Relaxed structures: Pm-3n V3Sn(110) on I23 Bi12GeO20(110)

2 cells of V3Sn(110) on 1 of Bi12GeO20(110), with [1-1-1] along [1-1-1]; the film is strained by +2.6% and +2.6% in the plane and −2.8% along its normal. The learned potential PET-MAD placed the film on the substrate, for up to three pairs of terminations. DFT then relaxed up to 6 Å on each side of the interface, with the rest of the substrate held and the rest of the film rigid, and the same atoms of each slab alone.

The interface (36 Bi, 3 Ge, 60 O, 16 Sn and 48 V atoms), relaxed in r2SCAN+rVV10:
163
Lattice="8.7578 0 0 -2.9193 8.257 0 0 0 50.4" pbc="T T F"
Bi 3.986 3.894 7.58
O 4.579 6.088 7.883
O 2.211 4.739 8.184
O -1.004 3.807 8.276
O 2.108 8.01 8.417
Bi 6.62 5.677 8.72
Bi 2.961 0.207 8.775
O 3.488 2.208 8.93
O 5.245 4.147 9.364
Bi 2.96 6.446 9.406
O 0.713 0.889 9.538
Bi 0.623 3.514 9.522
Bi 6.081 2.1 9.882
O 0.503 5.673 10.049
O 6.378 6.574 10.805
O 3.364 0.032 10.877
Ge 0.044 0.052 10.906
O 7.042 0.07 10.941
O 7.624 3.202 10.974
O 5.091 2.379 11.751
Bi 0.081 6.318 11.972
Bi 2.974 1.863 12.057
Bi 4.885 4.929 12.292
O 0.633 0.744 12.416
O 2.174 6.314 12.578
O 0.747 4.045 12.804
Bi -0.931 2.827 13.101
Bi 3.039 8.068 13.317
O 6.607 4.652 13.459
O 3.513 0.578 13.633
O 3.687 3.736 13.685
O 4.696 6.641 13.724
Bi 1.988 4.601 14.538
Bi -2.164 7.536 14.461
O 8.131 0.593 15.314
O 1.776 2.512 15.275
O 2.293 7.633 15.367
O -0.735 3.651 15.54
Bi 3.675 1.426 15.682
Bi 5.895 4.193 15.898
O 6.432 6.185 16.221
O 2.293 0.031 16.394
O 3.51 4.964 16.628
Bi 0.119 2.151 16.715
Bi 3.675 7.552 16.931
Bi 0.119 6.295 17.042
O 6.432 1.494 17.221
O 3.51 2.458 18.075
O 1.147 4.128 18.075
Ge 2.919 4.128 18.075
O 6.348 4.128 18.075
O 1.776 7.361 18.075
O -0.735 6.563 18.929
Bi 5.895 2.211 19.108
Bi 5.895 5.982 19.219
Bi 1.988 0.829 19.434
O 3.51 4.964 19.522
O -0.735 2.172 19.756
O 3.687 8.126 19.929
Bi 1.988 6.955 20.252
Bi 0.119 3.94 20.467
O 3.687 0.524 20.61
O 6.432 4.706 20.783
O -2.151 7.864 20.836
O 1.776 2.512 20.875
Bi 3.675 3.408 21.612
Bi 7.827 0.472 21.689
O 4.696 6.641 22.426
O -0.627 3.505 22.517
O 2.293 4.722 22.464
O 2.184 7.78 22.691
Bi 6.594 5.554 22.833
Bi 2.976 0.064 23.048
O 3.389 2.08 23.35
O 5.226 4.111 23.438
O 0.726 0.156 23.902
Bi 3.127 6.368 23.895
Bi 0.874 3.483 23.985
O 0.561 5.589 24.425
Bi 5.657 2.328 24.579
O 6.906 0.149 25.002
O 7.586 3.188 25.3
Ge 5.651 8.01 25.334
O 3.521 0.11 25.37
O 5.662 6.233 25.672
O 4.435 3.179 26.25
Bi 0.545 6.382 26.355
O 1.467 3.137 26.51
O 2.603 6.044 26.508
O 0.514 0.572 26.746
Bi 2.923 1.664 26.94
Bi -0.478 2.498 27.22
Bi 4.436 5.221 27.156
O 6.408 4.342 28.858
Bi 5.927 0.585 28.983
Bi 0.591 4.731 29.327
O 5.402 7.168 29.933
O 2.544 0.447 30.094
V 6.432 5.646 30.075
V 3.746 1.895 30.19
V 6.922 3.05 30.192
O 3.945 3.764 30.184
V 1.061 7.363 30.24
V 8.077 0.457 31.097
V 3.773 6.821 31.086
V 2.58 4.554 31.157
V 0.811 2.581 31.298
V 5.282 4.001 31.653
V 5.248 0.91 31.776
V -0.649 5.07 31.839
V -0.549 8.082 31.901
Sn 7.34 2.498 32.806
Sn 6.003 6.543 32.807
Sn 1.586 6.576 32.779
Sn 3.097 2.399 32.851
V 0.814 0.923 33.459
V 0.866 3.958 33.476
V 3.761 5.035 33.485
V 3.831 8.105 33.479
V 3.783 0.365 34.479
V 5.246 2.456 34.506
V 6.702 4.523 34.488
V -0.583 6.591 34.459
V 2.354 6.06 35.336
V 5.212 7.112 35.346
V -0.589 1.935 35.352
V 2.298 2.986 35.374
Sn 1.593 0.39 36.104
Sn 5.97 0.389 36.098
Sn 0.132 4.518 36.098
Sn 4.513 4.519 36.104
V 3.802 1.927 36.892
V 6.688 2.979 36.891
V -2.037 6.056 36.892
V 0.849 7.107 36.891
V 8.157 0.393 37.794
V 0.858 2.456 37.795
V 2.319 4.521 37.794
V 3.777 6.585 37.795
V 5.218 0.922 38.71
V 5.265 3.983 38.711
V -0.621 5.05 38.71
V -0.574 8.111 38.711
Sn 7.435 2.449 39.455
Sn 3.044 2.457 39.451
Sn 1.597 6.578 39.455
Sn 5.963 6.585 39.451
V 0.797 0.948 40.341
V 0.925 3.958 40.343
V 3.717 5.076 40.341
V 3.845 8.087 40.343
V 3.783 0.394 41.096
V 5.239 2.454 41.098
V 6.702 4.523 41.096
V -0.6 6.583 41.098
V -0.578 1.934 42.012
V 2.321 2.982 42.014
V 2.341 6.062 42.012
V 5.24 7.111 42.014
Sn 1.61 0.388 42.887
Sn 5.966 0.402 42.886
Sn 0.128 4.53 42.886
Sn 4.53 4.516 42.887

The slab of I23 Bi12GeO20(110) alone (36 Bi, 3 Ge and 60 O atoms), relaxed in r2SCAN+rVV10:
99
Lattice="8.7578 0 0 -2.9193 8.257 0 0 0 34.56" pbc="T T F"
Bi 3.986 3.894 6.784
O 4.579 6.088 7.087
O 2.211 4.739 7.389
O -1.004 3.807 7.481
O 2.108 8.01 7.621
Bi 6.62 5.677 7.924
Bi 2.961 0.207 7.979
O 3.488 2.208 8.135
O 5.245 4.147 8.568
Bi 2.96 6.446 8.611
O 0.713 0.889 8.743
Bi 0.623 3.514 8.726
Bi 6.081 2.1 9.086
O 0.503 5.673 9.253
O 6.378 6.574 10.01
O 3.364 0.032 10.082
Ge 0.044 0.052 10.11
O 7.042 0.07 10.145
O 7.624 3.202 10.178
O 5.091 2.379 10.955
Bi 0.081 6.318 11.176
Bi 2.974 1.863 11.261
Bi 4.885 4.929 11.497
O 0.633 0.744 11.62
O 2.174 6.314 11.782
O 0.747 4.045 12.008
Bi -0.931 2.827 12.306
Bi 3.039 8.068 12.521
O 6.607 4.652 12.664
O 3.513 0.578 12.837
O 3.687 3.736 12.89
O 4.696 6.641 12.928
Bi 1.988 4.601 13.743
Bi -2.164 7.536 13.665
O 8.131 0.593 14.518
O 1.776 2.512 14.48
O 2.293 7.633 14.571
O -0.735 3.651 14.744
Bi 3.675 1.426 14.887
Bi 5.895 4.193 15.102
O 6.432 6.185 15.425
O 2.293 0.031 15.598
O 3.51 4.964 15.833
Bi 0.119 2.151 15.92
Bi 3.675 7.552 16.135
Bi 0.119 6.295 16.247
O 6.432 1.494 16.425
O 3.51 2.458 17.279
O 1.147 4.128 17.279
Ge 2.919 4.128 17.279
O 6.348 4.128 17.279
O 1.776 7.361 17.279
O -0.735 6.563 18.134
Bi 5.895 2.211 18.312
Bi 5.895 5.982 18.424
Bi 1.988 0.829 18.639
O 3.51 4.964 18.726
O -0.735 2.172 18.96
O 3.687 8.126 19.134
Bi 1.988 6.955 19.457
Bi 0.119 3.94 19.672
O 3.687 0.524 19.814
O 6.432 4.706 19.988
O -2.151 7.864 20.041
O 1.776 2.512 20.079
Bi 3.675 3.408 20.816
Bi 7.827 0.472 20.893
O 4.696 6.641 21.63
O -0.627 3.505 21.722
O 2.293 4.722 21.669
O 2.184 7.78 21.895
Bi 6.594 5.554 22.038
Bi 2.976 0.064 22.253
O 3.567 2.049 22.553
O 5.23 4.16 22.781
O 0.485 0.835 22.938
Bi 3.016 6.252 23.057
Bi 0.768 3.43 23.289
Bi 5.928 2.188 23.378
O 0.541 5.592 23.608
O -2.297 6.656 24.424
O 0.477 8.252 24.375
Ge 0.027 0.058 24.45
O -1.089 3.175 24.472
O 4.061 8.211 24.548
O 5.181 2.378 25.301
Bi -0.052 6.437 25.473
O 0.594 0.97 25.819
Bi 3.114 1.753 25.828
Bi 5.088 4.942 25.942
O 2.17 6.324 25.972
O 0.911 4.023 26.416
Bi -0.797 2.866 26.567
Bi 3.152 8.121 26.626
O 6.855 4.679 26.912
O 3.921 0.301 27.055
O 3.721 3.651 27.175
O 4.214 6.332 27.479
Bi 2.339 5.053 27.758

The strained slab of Pm-3n V3Sn(110) alone (16 Sn and 48 V atoms), relaxed in r2SCAN+rVV10:
64
Lattice="8.7578 0 0 -2.9193 8.257 0 0 0 25.6" pbc="T T F"
V 6 1.98 6.378
V 1.612 8.126 6.399
V 3.547 2.181 6.451
V -1.911 6.125 6.654
V 8.204 0.279 7.38
V 1.121 2.271 7.442
V 2.685 4.474 7.432
V 3.987 6.72 7.38
V -0.705 5.241 7.822
V 5.252 4.029 7.949
V -0.514 8.222 7.975
V 5.271 0.965 8.254
Sn 7.465 2.556 8.824
Sn 1.619 6.636 8.856
Sn 3.201 2.447 9.119
Sn 6.087 6.592 9.124
V 0.971 4.02 9.566
V 0.927 0.988 9.651
V 3.827 5.067 9.654
V 3.947 8.123 9.753
V 3.888 0.374 10.702
V 5.387 2.493 10.695
V 6.81 4.511 10.669
V -0.464 6.616 10.67
V -0.524 1.978 11.489
V 2.406 6.113 11.502
V 2.37 3.037 11.571
V 5.285 7.169 11.597
Sn 1.681 0.428 12.294
Sn 6.058 0.428 12.288
Sn 0.219 4.556 12.288
Sn 4.6 4.557 12.294
V 3.889 1.966 13.082
V 6.775 3.017 13.08
V -1.949 6.094 13.082
V 0.936 7.145 13.08
V 8.244 0.431 13.984
V 0.945 2.495 13.984
V 2.406 4.559 13.984
V 3.865 6.623 13.984
V 5.305 0.96 14.9
V 5.352 4.021 14.9
V -0.534 5.089 14.9
V -0.487 8.15 14.9
Sn 3.131 2.495 15.641
Sn 7.523 2.488 15.645
Sn 1.684 6.616 15.645
Sn 6.05 6.623 15.641
V 0.885 0.986 16.53
V 1.013 3.996 16.533
V 3.804 5.115 16.53
V 3.932 8.125 16.533
V 3.87 0.433 17.285
V 5.326 2.493 17.288
V 6.79 4.561 17.285
V -0.512 6.621 17.288
V -0.491 1.972 18.202
V 2.408 3.02 18.204
V 2.428 6.1 18.202
V 5.327 7.149 18.204
Sn 1.698 0.426 19.077
Sn 6.054 0.44 19.076
Sn 0.215 4.569 19.076
Sn 4.617 4.554 19.077

The interface (36 Bi, 3 Ge, 60 O, 16 Sn and 48 V atoms), relaxed in r2SCAN+rVV10:
163
Lattice="8.7578 0 0 -2.9193 8.257 0 0 0 50.4" pbc="T T F"
Bi 3.986 3.894 7.546
O 4.579 6.088 7.849
O -1.004 3.807 8.243
O 2.211 4.739 8.151
O 2.108 8.01 8.383
Bi 2.961 0.207 8.741
Bi 6.62 5.677 8.686
O 3.488 2.208 8.897
O 5.245 4.147 9.33
Bi 2.96 6.446 9.373
O 0.713 0.889 9.505
Bi 0.623 3.514 9.488
Bi 6.081 2.1 9.848
O 0.503 5.673 10.015
O 3.364 0.032 10.844
O 6.378 6.574 10.772
Ge 0.044 0.052 10.872
O 7.042 0.07 10.907
O 7.624 3.202 10.94
O 5.091 2.379 11.717
Bi 0.081 6.318 11.938
Bi 2.974 1.863 12.024
Bi 4.885 4.929 12.259
O 0.633 0.744 12.382
O 2.174 6.314 12.544
O 0.747 4.045 12.77
Bi -0.931 2.827 13.068
Bi 3.039 8.068 13.283
O 6.607 4.652 13.426
O 3.513 0.578 13.599
O 3.687 3.736 13.652
O 4.696 6.641 13.69
Bi -2.164 7.536 14.427
Bi 1.988 4.601 14.505
O 1.776 2.512 15.242
O 8.131 0.593 15.28
O 2.293 7.633 15.333
O -0.735 3.651 15.506
Bi 3.675 1.426 15.649
Bi 5.895 4.193 15.864
O 6.432 6.185 16.187
O 2.293 0.031 16.36
O 3.51 4.964 16.595
Bi 0.119 2.151 16.682
Bi 3.675 7.552 16.897
Bi 0.119 6.295 17.009
O 6.432 1.494 17.187
O 3.51 2.458 18.041
O 1.147 4.128 18.041
Ge 2.919 4.128 18.041
O 6.348 4.128 18.041
O 1.776 7.361 18.041
O -0.735 6.563 18.895
Bi 5.895 2.211 19.074
Bi 5.895 5.982 19.186
Bi 1.988 0.829 19.401
O 3.51 4.964 19.488
O -0.735 2.172 19.722
O 3.687 8.126 19.896
Bi 1.988 6.955 20.219
Bi 0.119 3.94 20.434
O 3.687 0.524 20.576
O 6.432 4.706 20.75
O 1.776 2.512 20.841
O -2.151 7.864 20.803
Bi 3.675 3.408 21.578
Bi 7.827 0.472 21.655
O 2.293 4.722 22.431
O 4.696 6.641 22.392
O -0.627 3.505 22.484
O 2.184 7.78 22.657
Bi 6.594 5.554 22.8
Bi 2.976 0.064 23.015
O 3.478 2.066 23.309
O 0.656 0.592 23.602
O 5.269 4.235 23.777
Bi 3.046 6.339 23.858
Bi 0.853 3.459 24.006
Bi 5.954 2.066 24.082
O 0.656 5.621 24.355
O 6.978 0.098 24.981
O 7.632 3.03 25.069
Ge 5.806 8.178 25.073
O 6.208 6.463 25.232
O 0.446 8.23 25.223
O 5.082 2.504 25.944
Bi 5 4.75 26.241
O 0.651 0.885 26.391
Bi 0.296 6.136 26.385
Bi 2.977 1.639 26.459
O 0.893 3.909 26.539
O 2.323 6.522 26.921
Bi -0.656 2.607 27.085
O 6.719 4.548 27.454
Bi 2.827 8.21 28.194
O 4.308 3.459 28.387
O 4.943 6.706 28.797
Sn 2.874 0.306 29.254
Bi 1.592 4.482 29.311
Sn 6.412 4.378 29.488
V 4.073 2.887 29.972
V -2.456 7.266 29.965
O 8.149 0.868 30.108
V 3.821 6.106 30.113
V 0.861 1.989 30.284
V 6.824 2.079 31.022
V 5.138 0.255 31.052
V 0.863 6.553 31.072
V -0.446 4.408 31.302
V 5.181 5.032 31.795
V 5.153 8.016 31.767
V 2.356 0.994 31.851
V 2.369 3.831 31.944
Sn 4.593 2.424 32.696
Sn 3.055 6.47 32.739
Sn -1.383 6.614 32.651
Sn 0.178 2.307 32.853
V 0.821 4.98 33.444
V 0.894 8.073 33.439
V 6.663 0.832 33.471
V 6.765 3.972 33.452
V 2.394 2.416 34.416
V 3.808 4.438 34.424
V 5.25 6.525 34.416
V 0.885 0.288 34.49
V 5.273 1.876 35.298
V -0.599 2.934 35.297
V -0.566 6.004 35.298
V 2.321 7.063 35.297
Sn 3.063 0.343 36.085
Sn 7.444 0.344 36.091
Sn 1.606 4.472 36.091
Sn 5.983 4.471 36.085
V 0.895 1.881 36.879
V 3.781 2.932 36.877
V 3.814 6.009 36.879
V -2.058 7.061 36.877
V 5.247 0.36 37.702
V 6.69 2.408 37.705
V -0.592 4.489 37.702
V 0.851 6.537 37.705
V 2.309 0.866 38.726
V 2.375 3.922 38.707
V 5.229 4.995 38.726
V 5.295 8.051 38.707
Sn 0.093 2.44 39.367
Sn 4.548 2.376 39.417
Sn -1.29 6.505 39.417
Sn 3.012 6.569 39.367
V 6.661 0.895 40.357
V 0.822 5.023 40.357
V 6.783 3.899 40.503
V 0.944 8.027 40.503
V 0.884 0.388 41
V 2.287 2.395 41.009
V 3.803 4.517 41
V 5.207 6.524 41.009
V 5.421 1.82 41.89
V -0.465 2.866 41.94
V -0.418 5.949 41.89
V 2.455 6.995 41.94
Sn 7.547 0.302 42.91
Sn 1.708 4.431 42.91

The strained slab of Pm-3n V3Sn(110) alone (16 Sn and 48 V atoms), relaxed in r2SCAN+rVV10:
64
Lattice="8.7578 0 0 -2.9193 8.257 0 0 0 26.88" pbc="T T F"
Sn 3.076 0.303 6.601
Sn 6.009 4.433 6.593
V 1.613 2.718 7.478
V 3.248 5.02 7.476
V 4.075 2.706 7.569
V -1.807 6.846 7.593
V -0.568 4.578 8.451
V 0.769 6.463 8.45
V 5.095 0.383 8.56
V 6.605 2.516 8.557
V 2.311 0.855 9.182
V 5.24 4.989 9.178
V 5.352 8.001 9.219
V 2.384 3.904 9.309
Sn 0.182 2.381 9.983
Sn 3.091 6.487 9.984
Sn 4.457 2.438 10.199
Sn -1.348 6.547 10.168
V 6.703 0.85 10.702
V 6.73 3.917 10.797
V 0.906 8.059 10.798
V 0.798 5.025 10.867
V 0.839 0.356 11.763
V 2.286 2.399 11.818
V 3.77 4.496 11.815
V 5.217 6.542 11.768
V 5.267 1.863 12.648
V -0.605 2.921 12.647
V -0.572 5.991 12.648
V 2.314 7.05 12.647
Sn 3.057 0.33 13.434
Sn 7.438 0.331 13.441
Sn 1.6 4.459 13.441
Sn 5.977 4.458 13.434
V 0.889 1.868 14.229
V 3.774 2.919 14.227
V 3.808 5.996 14.229
V -2.064 7.048 14.227
V 5.241 0.347 15.051
V 6.684 2.395 15.055
V -0.598 4.476 15.051
V 0.845 6.524 15.055
V 2.303 0.853 16.075
V 2.369 3.909 16.056
V 5.223 4.982 16.075
V 5.289 8.037 16.056
Sn 0.087 2.427 16.717
Sn 3.006 6.556 16.717
Sn 4.542 2.363 16.767
Sn -1.297 6.492 16.767
V 6.654 0.882 17.707
V 0.816 5.01 17.707
V 6.777 3.885 17.852
V 0.938 8.014 17.852
V 0.878 0.375 18.35
V 2.281 2.382 18.359
V 3.797 4.504 18.35
V 5.2 6.511 18.359
V 5.415 1.807 19.239
V -0.424 5.936 19.239
V -0.471 2.853 19.29
V 2.449 6.982 19.29
Sn 7.54 0.289 20.259
Sn 1.702 4.418 20.259
